Relaxed structures: Fm-3m LaMg3(110) on Im-3m Mo(110)

2 cells of LaMg3(110) on 11 of Mo(110), with [1-10] along [1-13]; the film is strained by −1.1% and −1.1% in the plane and +0.7% along its normal. The learned potential PET-MAD placed the film on the substrate, for up to three pairs of terminations. DFT then relaxed up to 6 Å on each side of the interface, with the rest of the substrate held and the rest of the film rigid, and the same atoms of each slab alone.

The interface (10 La, 30 Mg and 66 Mo atoms), relaxed in r2SCAN+rVV10:
106
Lattice="0.909 5.142 0 -14.5438 2.571 0 0 0 38.4" pbc="T T F"
Mo -7.273 1.288 7.099
Mo -4.546 1.288 7.099
Mo -1.819 1.288 7.099
Mo -13.636 3.859 7.099
Mo -10.909 3.859 7.099
Mo -8.182 3.859 7.099
Mo -5.455 3.859 7.099
Mo -2.728 3.859 7.099
Mo -0.001 3.859 7.099
Mo -11.818 6.43 7.099
Mo -9.091 6.43 7.099
Mo 0 0 9.219
Mo -11.817 2.571 9.219
Mo -9.09 2.571 9.219
Mo -6.363 2.571 9.219
Mo -3.636 2.571 9.219
Mo -0.909 2.571 9.219
Mo -12.726 5.142 9.219
Mo -9.999 5.142 9.219
Mo -7.272 5.142 9.219
Mo -4.545 5.142 9.219
Mo -1.818 5.142 9.219
Mo -7.272 1.286 11.445
Mo -4.545 1.286 11.445
Mo -1.818 1.286 11.445
Mo -13.635 3.857 11.445
Mo -10.908 3.857 11.445
Mo -8.181 3.857 11.445
Mo -5.454 3.857 11.445
Mo -2.727 3.856 11.445
Mo 0 3.856 11.445
Mo -11.817 6.428 11.445
Mo -9.09 6.428 11.445
Mo 0.001 0.004 13.684
Mo -11.823 2.59 13.669
Mo -9.091 2.577 13.652
Mo -6.36 2.556 13.663
Mo -3.627 2.554 13.677
Mo -0.909 2.571 13.686
Mo -7.271 5.135 13.652
Mo -4.539 5.122 13.669
Mo -1.819 5.138 13.684
Mo -12.735 5.159 13.677
Mo -10.002 5.157 13.663
Mo -4.551 1.242 15.896
Mo -1.808 1.275 15.92
Mo -5.455 3.813 15.875
Mo -2.726 3.821 15.92
Mo -13.636 3.892 15.919
Mo -10.907 3.899 15.875
Mo -8.181 3.856 15.865
Mo -0.011 3.866 15.92
Mo -6.36 6.404 15.861
Mo -11.811 6.47 15.896
Mo -9.093 6.451 15.861
Mo -6.423 2.42 18.033
Mo -9.06 2.664 18.013
Mo -7.302 5.049 18.012
Mo -9.939 5.293 18.033
Mo -3.739 2.413 18.067
Mo -0.909 2.571 18.149
Mo -14.448 2.686 18.089
Mo -11.72 2.717 18.081
Mo -4.642 4.995 18.081
Mo -1.914 5.026 18.089
Mo -12.623 5.299 18.067
Mg -5.968 3.693 20.464
Mg -10.393 4.018 20.464
Mg -2.777 3.128 20.552
Mg -13.583 4.583 20.553
La -7.726 6.427 20.611
Mg -4.855 0.895 20.665
La -0.454 5.141 20.678
Mg -11.506 6.816 20.665
Mg -0.908 2.57 23.346
Mg -8.18 3.855 23.303
Mg -5.916 6.13 23.328
Mg -9.536 6.722 23.328
La -4.522 3.249 23.385
La -11.837 4.46 23.385
Mg -2.247 5.475 23.352
Mg -13.205 7.377 23.353
Mg -2.743 2.893 26.013
Mg -6.344 3.531 26.013
Mg -10.015 4.178 26.013
Mg -13.616 4.817 26.013
La -0.454 5.14 26.012
Mg -4.089 5.783 26.011
La -7.726 6.425 26.012
Mg -11.361 7.069 26.011
Mg -2.233 5.454 28.602
Mg -5.949 6.111 28.604
Mg -9.505 6.74 28.602
Mg -13.22 7.397 28.604
Mg -0.909 2.566 28.676
La -4.548 3.213 28.689
Mg -8.181 3.852 28.676
La -11.82 4.499 28.689
Mg -4.095 5.783 31.044
Mg -11.367 7.069 31.044
La -0.458 5.139 31.243
La -7.73 6.425 31.243
Mg -2.835 2.909 31.395
Mg -6.26 3.515 31.392
Mg -10.107 4.195 31.395
Mg -13.531 4.801 31.392

The strained slab of Fm-3m LaMg3(110) alone (10 La and 30 Mg atoms), relaxed in r2SCAN+rVV10:
40
Lattice="0.909 5.142 0 -14.5438 2.571 0 0 0 24" pbc="T T F"
Mg -2.835 2.911 6.506
Mg -6.255 3.516 6.507
Mg -10.108 4.197 6.505
Mg -13.527 4.801 6.506
La -0.454 5.141 6.691
La -7.727 6.427 6.691
Mg -4.091 5.784 6.908
Mg -11.363 7.07 6.908
Mg -0.909 2.57 9.319
La -4.545 3.213 9.3
Mg -8.181 3.856 9.319
La -11.816 4.498 9.3
Mg -2.241 5.457 9.382
Mg -5.94 6.111 9.382
Mg -9.513 6.742 9.382
Mg -13.212 7.396 9.382
Mg -2.744 2.893 12.019
Mg -6.345 3.532 12.018
Mg -10.015 4.179 12.019
Mg -13.617 4.817 12.018
La -0.455 5.14 12.018
Mg -4.09 5.784 12.017
La -7.727 6.426 12.018
Mg -11.362 7.069 12.017
Mg -2.234 5.455 14.608
Mg -5.949 6.112 14.61
Mg -9.505 6.74 14.608
Mg -13.221 7.397 14.61
Mg -0.91 2.567 14.682
La -4.549 3.214 14.694
Mg -8.182 3.852 14.682
La -11.821 4.499 14.694
Mg -4.095 5.784 17.05
Mg -11.367 7.069 17.05
La -0.459 5.14 17.249
La -7.73 6.426 17.249
Mg -2.835 2.91 17.401
Mg -6.26 3.516 17.398
Mg -10.107 4.195 17.401
Mg -13.532 4.801 17.398
